Relaxed surfaces of AlMn2Na5F12 (P-1)

Miller indices refer to the conventional cell with roughly a = 5.4 Å, b = 5.7 Å, c = 7.9 Å, alpha = 90.4°, beta = 89.9°, gamma = 90.3°. A slab's termination, or an adsorbate's site, needn't be the most stable one. Unless it was free, the lattice is the bulk crystal's, which may come from another functional.

A (1-10) slab (3 Al, 36 F, 6 Mn and 15 Na atoms), relaxed in r2SCAN with the first 24 atoms held:
60
Lattice="7.8356 0 0 -0.0211 7.9152 0 0 0 26.7936" pbc="T T F"
F 7.206 0.488 11.339
F 4.011 4.519 11.251
Na 1.172 2.237 11.437
Na 5.279 2.158 11.526
F 3.158 1.918 12.48
F 1.5 4.459 12.622
F 6.734 6.294 12.802
F 1.244 7.44 12.888
Mn 3.416 0.039 13.129
Al 7.333 0.039 13.129
Mn 3.405 3.997 13.129
Na 7.323 3.997 13.129
F 5.566 0.553 13.37
F 0.077 1.7 13.456
F 5.31 3.535 13.637
F 3.652 6.076 13.778
Na 1.532 5.835 14.732
Na 5.638 5.756 14.821
F 7.44 7.505 14.919
F 2.8 3.475 15.007
F 7.677 4.538 15.18
F 3.037 0.508 15.268
Na 4.839 2.257 15.366
Na 1.11 2.178 15.455
F 3.498 0.471 7.638
Na 5.318 1.716 7.685
F 5.689 3.861 8.227
F 7.433 1.728 8.401
Mn 7.475 3.806 9.064
Na 3.646 3.969 9.119
F 3.292 6.215 9.08
F 5.491 7.65 9.112
Al 3.631 0.026 9.321
Mn 7.622 7.906 9.333
F 1.532 3.682 9.596
F 7.657 5.923 9.628
F 4.076 1.747 9.683
F 1.844 0.289 9.788
Na 1.898 5.688 10.814
Na 5.604 5.945 10.845
F 6.967 3.418 10.991
F 3.908 7.522 11.116
F 6.827 1.945 16.482
F 5.183 4.505 16.57
F 2.651 6.288 16.673
F 4.988 7.533 16.719
Mn 7.148 0.038 16.944
Al 3.197 0.057 17.032
Na 3.126 4.051 17.054
F 1.391 0.497 17.191
Mn 7.043 3.997 17.206
F 3.705 1.761 17.349
F 1.104 3.777 17.615
F 7.258 6.31 18.038
Na 5.027 5.768 18.625
Na 1.605 5.745 18.723
F 3.363 7.534 18.74
F 6.172 3.741 19.029
F 3.347 4.536 19.229
Na 4.335 2.633 19.31

A (112) slab (4 Al, 48 F, 8 Mn and 20 Na atoms), relaxed in r2SCAN with the first 32 atoms held:
80
Lattice="7.8737 0 0 -0.5402 11.1394 0 0 0 26.34" pbc="T T F"
F 2.465 2.917 11.063
F 2.329 8.027 11.63
Na 6.104 0.41 11.748
Na 2.244 0.603 11.667
Na 0.439 2.953 11.781
Mn 4.376 2.953 11.781
Na 2.647 5.497 11.813
Mn 0.169 8.523 11.781
Al 4.106 8.523 11.781
Na 6.508 5.304 11.895
F 5.882 9.019 11.932
F 6.286 2.99 12.499
F 4.461 6.929 12.663
F 3.993 1.263 12.828
F 0.791 10.07 12.894
F 0.716 5.015 12.966
F 3.734 4.226 13.446
F 3.808 9.28 13.374
F 1.071 1.893 13.512
F 0.063 7.367 13.677
F 6.652 0.166 13.841
F 6.516 5.276 14.408
Na 5.89 8.991 14.445
Na 1.877 8.798 14.527
Mn 0.689 0.202 14.559
Na 4.626 0.202 14.559
Na 6.834 2.746 14.592
Al 0.419 5.772 14.559
Mn 4.355 5.772 14.559
Na 2.821 2.553 14.673
F 2.195 6.268 14.71
F 2.599 0.239 15.277
F -0.045 10.551 7.62
Na 1.498 9.062 7.667
F 0.015 7.548 7.85
F 3.552 9.683 7.875
F 6.121 5.258 8.173
F 0.001 1.819 8.451
F 2.078 5.326 8.768
Mn 0.079 5.869 8.879
Na 6.263 8.641 8.911
Na 1.735 3.108 9.043
Na 6.194 3.219 9.025
Na 4.194 5.956 8.973
Mn 3.776 11.102 9.148
Al 0.357 0.222 9.153
F 2.205 0.613 9.217
F 5.917 10.845 9.287
F 4.833 1.735 9.976
F 0.246 9.74 9.989
F -0.064 4.229 10.117
F 4.477 7.81 10.186
F 7.45 6.971 10.626
F 4.667 4.682 10.7
F 0.198 0.941 10.799
F 3.718 10.152 11.001
F 0.807 4.143 15.339
F 4.867 2.215 15.541
F -0.143 9.613 15.64
F 4.948 7.324 15.714
F 0.047 6.485 16.154
F 4.588 10.066 16.223
F 0.232 1.421 16.364
F 4.279 4.555 16.351
F 2.86 2.543 17.123
F 6.481 3.45 17.053
Al 4.708 2.934 17.187
Mn 0.748 3.193 17.192
Na 3.329 0.048 17.297
Na 6.204 11.076 17.315
Na 6.135 5.654 17.429
Na 0.33 8.339 17.367
Mn 4.445 8.427 17.461
F 2.447 8.969 17.572
F 5.063 1.337 17.889
F 6.277 9.038 18.167
F 0.972 4.612 18.465
F 4.509 6.747 18.49
F 4.57 3.744 18.72
Na 3.026 5.234 18.673

A (1-10) slab (3 Al, 36 F, 6 Mn and 15 Na atoms), relaxed in r2SCAN with the first 20 atoms held:
60
Lattice="7.8356 0 0 -0.0211 7.9152 0 0 0 25.6521" pbc="T T F"
Na 2.034 5.796 11.339
Na 6.14 5.717 11.428
F 0.107 7.466 11.526
F 3.302 3.436 11.614
F 0.344 4.499 11.786
F 3.539 0.469 11.874
Na 5.341 2.218 11.972
Na 1.612 2.139 12.061
F 7.327 1.898 13.016
F 5.669 4.439 13.157
F 3.067 6.274 13.337
F 5.413 7.421 13.423
Al 3.667 0.019 13.664
Mn 7.585 0.019 13.664
Na 3.656 3.977 13.664
Mn 7.574 3.977 13.664
F 1.899 0.533 13.905
F 4.245 1.68 13.992
F 1.643 3.515 14.172
F -0.015 6.056 14.313
F 7.38 3.618 7.592
F 4.276 4.269 7.674
Na 6.037 5.552 7.691
Na 2.68 5.917 7.811
F 4.421 7.259 7.862
F 7.664 0.527 8.053
Na 5.837 2.114 8.109
Na 1.391 2.324 8.06
F 3.561 1.837 8.969
F 1.937 4.36 9.131
F 7.215 6.273 9.44
F 1.728 7.386 9.501
Mn 3.834 3.855 9.671
Na 7.775 3.983 9.729
Mn 3.96 7.91 9.746
Al 7.82 0.036 9.761
F 6.058 0.557 10.107
F 0.578 1.699 10.125
F 5.76 3.488 10.162
F 4.106 5.943 10.342
Na 5.719 5.73 15.314
F 3.789 7.454 15.432
Na 1.903 5.689 15.48
F 7.141 0.724 15.595
F 6.992 3.666 15.659
F 3.968 4.487 15.796
Na 1.237 2.366 16.034
Na 5.231 2.371 16.063
F 1.238 7.674 16.953
F 3.181 1.977 17.129
Al 7.33 0.142 17.239
F 1.551 4.278 17.292
F 6.968 6.367 17.316
Mn 3.449 0.047 17.441
F 5.578 0.474 17.542
Mn 3.468 4.167 17.775
Na 7.292 4.116 17.879
F 7.8 1.592 18.032
F 5.246 3.563 18.202
F 3.491 6.195 18.237

A (110) slab (3 Al, 36 F, 6 Mn and 15 Na atoms), relaxed in r2SCAN with the first 20 atoms held:
60
Lattice="7.8737 0 0 -0.0405 7.9151 0 0 0 25.5833" pbc="T T F"
F 4.944 6.23 11.32
F 6.693 3.4 11.437
F 1.371 1.855 11.63
F 6.463 0.431 11.682
Mn 0.729 3.93 11.923
Na 4.666 3.93 11.923
Mn 0.709 7.888 11.923
Al 4.646 7.888 11.923
F 0.087 6.005 12.216
F 2.87 7.429 12.163
F 2.64 4.46 12.409
F 4.389 1.63 12.525
Na 6.471 2.176 13.492
Na 2.458 2.095 13.685
F 5.002 7.371 13.67
F 0.347 3.461 13.855
F 5.299 4.39 13.9
F 0.644 0.48 14.085
Na 3.188 5.755 14.07
Na 7.048 5.675 14.263
F 0.619 6.607 7.179
F 2.618 3.539 7.41
Na 0.628 4.367 7.629
F 4.977 1.823 7.737
Mn 4.469 3.932 7.864
F 2.347 0.364 8.131
Mn 4.444 7.903 8.212
F 6.393 4.23 8.271
F 4.056 5.989 8.297
Al 0.556 7.848 8.337
F 0.275 1.628 8.502
F 6.644 7.54 8.626
Na 2.277 2.381 9.451
Na 6.242 2.184 9.657
F 4.098 3.606 9.856
F 1.055 4.351 9.892
F 0.924 7.177 9.915
Na 6.765 5.566 10.093
F 4.33 0.535 10.222
Na 2.884 5.632 10.304
F 1.249 6.149 15.186
F 2.984 3.368 15.439
F 2.765 0.407 15.46
F 5.583 1.911 15.464
Mn 4.914 0.011 15.811
Mn 4.895 3.923 15.849
Al 0.993 7.833 15.807
Na 0.938 3.739 15.904
F 4.298 5.984 16.079
F 7.091 7.346 16.07
F 6.814 4.315 16.443
F 0.697 1.536 16.516
Na 2.859 2.128 17.511
Na 6.478 2.172 17.533
F 1.451 7.226 17.456
F 4.747 0.644 17.725
Na 3.047 5.507 17.836
Na 7.717 5.738 17.76
F 4.503 3.651 17.875
F 1.38 4.143 18.043

A (1-11) slab (3 Al, 36 F, 6 Mn and 15 Na atoms), relaxed in r2SCAN with the first 22 atoms held:
60
Lattice="7.8356 0 0 -3.6879 8.8192 0 0 0 25.2865" pbc="T T F"
F 0.107 5.886 10.824
F 5.669 2.45 10.936
Mn -0.262 1.81 11.185
Na 3.656 1.81 11.185
F 1.643 1.171 11.433
F 3.518 6.554 11.545
F 3.067 4.013 11.915
Na -2.516 8.076 12.412
F 5.413 5.001 12.503
Na 1.591 7.965 12.456
F 6.968 0.506 12.634
F -0.015 3.383 12.692
Mn -0.272 5.354 12.948
Al 3.646 5.354 12.948
F -0.529 7.325 13.204
F 4.011 1.382 13.262
Na 5.7 2.742 13.439
F 1.878 5.706 13.392
Na 1.971 2.632 13.483
F 4.224 6.695 13.98
F 3.774 4.154 14.35
F 1.5 0.717 14.462
F 2.057 3.918 6.982
F 5.653 2.966 7.531
Na -0.079 3.817 7.513
Mn 3.826 3.616 7.603
F -0.221 8.309 8.173
F -0.592 5.712 8.46
Na 5.25 1.006 8.879
F 4.097 5.123 9.02
Na 1.756 0.79 9.12
F 3.331 2.317 9.053
F 1.753 6.727 9.091
F 7.363 0.201 9.368
Al -0.054 7.091 9.445
F 0.325 2.98 9.541
Mn 3.797 7.043 9.571
F -1.892 7.345 9.937
Na 1.858 4.485 10.091
Na -1.778 4.521 10.19
F 0.502 8.438 10.511
Mn 3.38 0.078 14.85
Na 3.646 8.775 14.799
F -0.76 4.755 14.852
F 1.576 8.263 15.082
F 6.837 2.226 15.253
F 1.306 3.39 15.777
Al -0.496 3.646 16.309
F 3.608 1.706 16.417
Mn 3.416 3.709 16.365
Na 1.247 6.558 16.534
F -0.906 7.858 16.487
F 5.523 3.839 16.705
Na -2.661 6.492 16.735
Na 1.367 1.017 16.925
F 3.875 8.398 16.923
Na 5.883 1.09 17.013
F 3.155 5.507 16.994
F -0.11 5.048 17.267
F -0.255 2.463 17.61

A (101) slab (9 Al, 108 F, 18 Mn and 45 Na atoms), relaxed in r2SCAN with the first 63 atoms held:
180
Lattice="9.5592 0 0 0.0291 17.1854 0 0 0 28.1693" pbc="T T F"
F 9.065 0.287 11.86
F 9.075 6.015 11.86
F 9.084 11.744 11.86
Na 8.213 2.469 12.146
Na 8.223 8.197 12.146
Na 8.233 13.926 12.146
F 6.629 3.995 12.195
F 6.639 9.724 12.195
F 6.648 15.452 12.195
Na 3.721 0.491 12.387
F 1.686 4.687 12.427
Na 3.731 6.22 12.387
F 1.695 10.415 12.427
Na 3.741 11.948 12.387
F 1.705 16.144 12.427
F 6.273 1.229 12.832
F 1.527 1.545 12.751
F 6.283 6.958 12.832
F 1.536 7.274 12.751
F 6.293 12.686 12.832
F 1.546 13.002 12.751
Al 0.519 0.094 13.321
Mn 5.304 2.958 13.321
Al 0.529 5.822 13.321
Mn 5.314 8.686 13.321
Al 0.539 11.551 13.321
Mn 5.323 14.415 13.321
F 4.334 4.687 13.809
F 4.344 10.415 13.809
F 4.354 16.144 13.809
F 9.081 4.37 13.89
F 9.091 10.099 13.89
F 9.1 15.827 13.89
F 8.922 1.229 14.214
F 8.932 6.957 14.214
F 8.942 12.686 14.214
Na 6.886 5.424 14.255
Na 6.896 11.153 14.255
Na 6.906 16.881 14.255
F 3.979 1.92 14.446
F 3.989 7.649 14.446
F 3.998 13.377 14.446
Na 2.395 3.447 14.496
Na 2.404 9.176 14.496
Na 2.414 14.904 14.496
F 1.543 5.629 14.781
F 1.553 11.358 14.781
F 1.562 17.086 14.781
F 6.659 3.228 15.022
F 6.669 8.957 15.022
F 6.679 14.685 15.022
Na 3.792 0.109 15.545
Mn 8.577 2.974 15.545
Na 3.802 5.838 15.545
Mn 8.587 8.702 15.545
Na 3.812 11.566 15.545
Mn 8.596 14.43 15.545
F 0.935 2.719 16.069
F 0.945 8.447 16.069
F 0.955 14.176 16.069
F 6.052 0.318 16.31
F 6.061 6.046 16.31
F 6.071 11.775 16.31
F 8.284 12.877 7.428
Na 2.708 3.489 7.578
F 2.452 6.013 7.643
F 8.445 6.951 7.628
Na 2.702 8.709 7.731
F 0.583 9.274 7.712
F 3.983 16.399 7.731
F 0.532 3.645 7.764
F 2.304 12.031 7.766
Na 2.596 14.396 7.763
F 0.55 15.217 7.948
F 8.69 1.021 8.011
F 4.503 10.615 7.974
Na 0.201 11.375 8.04
Na 6.521 0.559 8.076
F 4.616 4.776 8.098
Na 6.456 6.222 8.098
Na 6.361 11.987 8.056
F 4.339 1.594 8.425
Na 0.417 5.693 8.534
F 4.465 7.388 8.474
F 4.42 13.179 8.578
Mn 8.485 14.383 8.74
Mn 8.568 2.852 8.802
Mn 8.553 8.6 8.769
Al 3.567 5.927 9.033
F 7.55 10.369 8.974
Al 3.505 11.654 9.044
Al 3.538 0.16 9.108
F 7.464 4.543 9.147
F 7.171 15.935 9.125
Na 0.32 16.935 9.473
F 2.198 1.173 9.62
F 2.627 4.411 9.632
F 2.64 10.102 9.565
F 2.585 15.914 9.684
F 7.01 1.908 9.889
Na 5.414 3.444 9.943
F 7.064 7.68 9.897
Na 5.334 9.1 9.914
F 7.194 13.313 9.929
F 2.395 6.964 9.951
Na 5.452 14.654 10.079
F 2.45 12.626 10.165
F 4.682 5.688 10.423
F 4.717 11.365 10.372
F 4.724 17.07 10.363
F 0.078 8.723 10.538
F 0.095 2.95 10.569
F 0.047 14.727 10.568
Na 6.92 0.041 11.03
Na 6.995 5.787 11.025
Na 7.05 11.43 10.982
Mn 1.998 3.04 11.104
Mn 1.995 8.748 11.101
Mn 1.965 14.398 11.146
F 3.928 2.628 11.587
F 3.948 8.468 11.68
F 3.942 14.243 11.715
Na 5.122 8.242 16.424
Na 5.133 13.952 16.432
Na 5.208 2.591 16.612
F 3.5 3.977 16.635
F 8.357 4.845 16.662
F 3.498 9.795 16.749
F 3.563 15.492 16.713
Na 0.766 0.474 16.827
Na 0.725 6.191 16.786
F 8.35 10.514 16.805
F 8.355 16.235 16.814
Na 0.839 11.909 16.868
F 8.03 1.619 17.196
F 8.05 7.334 17.299
F 3.202 12.717 17.306
F 8.033 13.062 17.282
F 2.957 1.217 17.444
F 3.384 7.076 17.359
Al 7.122 0.118 17.713
Al 7.139 5.732 17.691
Al 7.123 11.535 17.71
Mn 2.112 3.091 17.892
Mn 2.285 14.447 17.895
F 6.219 4.218 18.044
Mn 2.288 8.682 17.956
F 6.171 9.961 18.106
F 6.219 15.745 18.186
F 1.68 5.017 18.436
Na 4.086 5.264 18.446
Na 3.949 11.105 18.534
Na 4.031 16.797 18.536
F 5.861 1.129 18.608
F 1.393 10.474 18.647
F 1.414 16.204 18.578
F 5.931 6.743 18.713
F 5.854 12.497 18.673
Na 8.813 9.095 18.77
F 0.889 13.446 18.943
Na 8.964 15.093 18.941
F 0.902 7.719 19.029
F 0.609 2.37 19.095
Na 7.99 2.995 19.144
F 8.142 5.417 19.119
F 8.049 11.25 19.183
F 8.136 17.168 19.159
F 3.645 3.322 19.481
F 3.975 14.64 19.455
F 3.937 9.074 19.564
Mn 5.813 8.561 19.665
Mn 5.872 14.32 19.692
Na 1.485 0.658 20.021
Na 0.47 5.866 19.963
Na 0.324 11.794 20.086
Mn 4.977 2.084 20.297
F 3.646 0.644 20.505
F 7.505 8.586 20.486
F 7.585 14.22 20.456
F 6.632 2.776 20.896
